Hexagonal LaPd4Zn from first principles

This crystal was built from LaPd4Zn (Cmmm; itself a constructed crystal) by relaxing it anew from a structure of space group P-6m2.

VASP relaxed the cell in r2SCAN, with PBE PAW potentials (Zn, Pd, La), a 450 eV cutoff, Gaussian smearing of 0.1 eV. That geometry also served for the hybrid HSE06 (VASP) and RPA@r2SCAN (VASP). A copy was also relaxed with PBEsol (Quantum ESPRESSO).

Computing times, on virtual CPUs of a shared Intel Xeon server
Method | k-points | One run
r2SCAN (VASP) | 7×7×8 | not given
r2SCAN (GPAW) | 7×7×8 | 2.4 min on 8 CPUs
PBEsol (Quantum ESPRESSO) | 7×7×8 | not given
HSE06 (VASP) | 6×6×8 | not given
RPA@r2SCAN (VASP) | n/a | not given
One run is the wall time to compute the 6-atom cell from scratch, at fixed geometry with those k-points, plus any analysis of its bands, orbitals and charges, which differs between methods. HSE06 (VASP) takes its exact exchange from every second k-point along each axis. The RPA's time for a cell covers about twenty starts of its program, on the primitive cell and several k-meshes, which count as one run.

A machine-learned potential finds that this structure, once disturbed, distorts and gains at least 12 meV per atom. The RPA's numerical error is about 5 meV per atom in a crystal with a clear gap and 15 in one without, or at times three times that, so it doesn't resolve smaller differences. HSE06 tends to make a metal's bands too wide and its moments too large, so a GGA is often nearer to measurement. The density of states is a broadened average over interpolated bands, and can be 20% or more from the value at the Fermi level itself.

Property | r2SCAN | HSE06 | PBEsol | RPA@r2SCAN
Formation energy (eV/atom) | −0.684 | n/a | −0.628 | −0.654
Volume per atom (Å³) | 18.32 | n/a | 17.82 | n/a
Density of states at E_F (states/eV per atom) | 0.38 | 0.25 | 0.43 | n/a

It has no band gap in r2SCAN, and the states at the Fermi level are mainly Pd d. It has none in HSE06 either. GAM in the program VASP disagrees on the volume per atom, giving 19.63 Å³.

At 0 K, the machine-learned potential SevenNet-0 finds it unstable, with imaginary vibration at the zone centre (down to 41i cm⁻¹). In r2SCAN another structure, of space group Cmmm, lies 75 meV/atom lower. In RPA@r2SCAN (VASP), at the r2SCAN geometry, another structure, of space group Cmmm, lies 80 meV/atom lower.

The crystal is hexagonal, P-6m2 (No. 187), with a = 5.457 Å, c = 4.262 Å. Its sites are Zn 1e (2/3, 1/3, 0); Pd 1c (1/3, 2/3, 0), 3k (0.5020, 0.0040, 1/2); La 1a (0, 0, 0).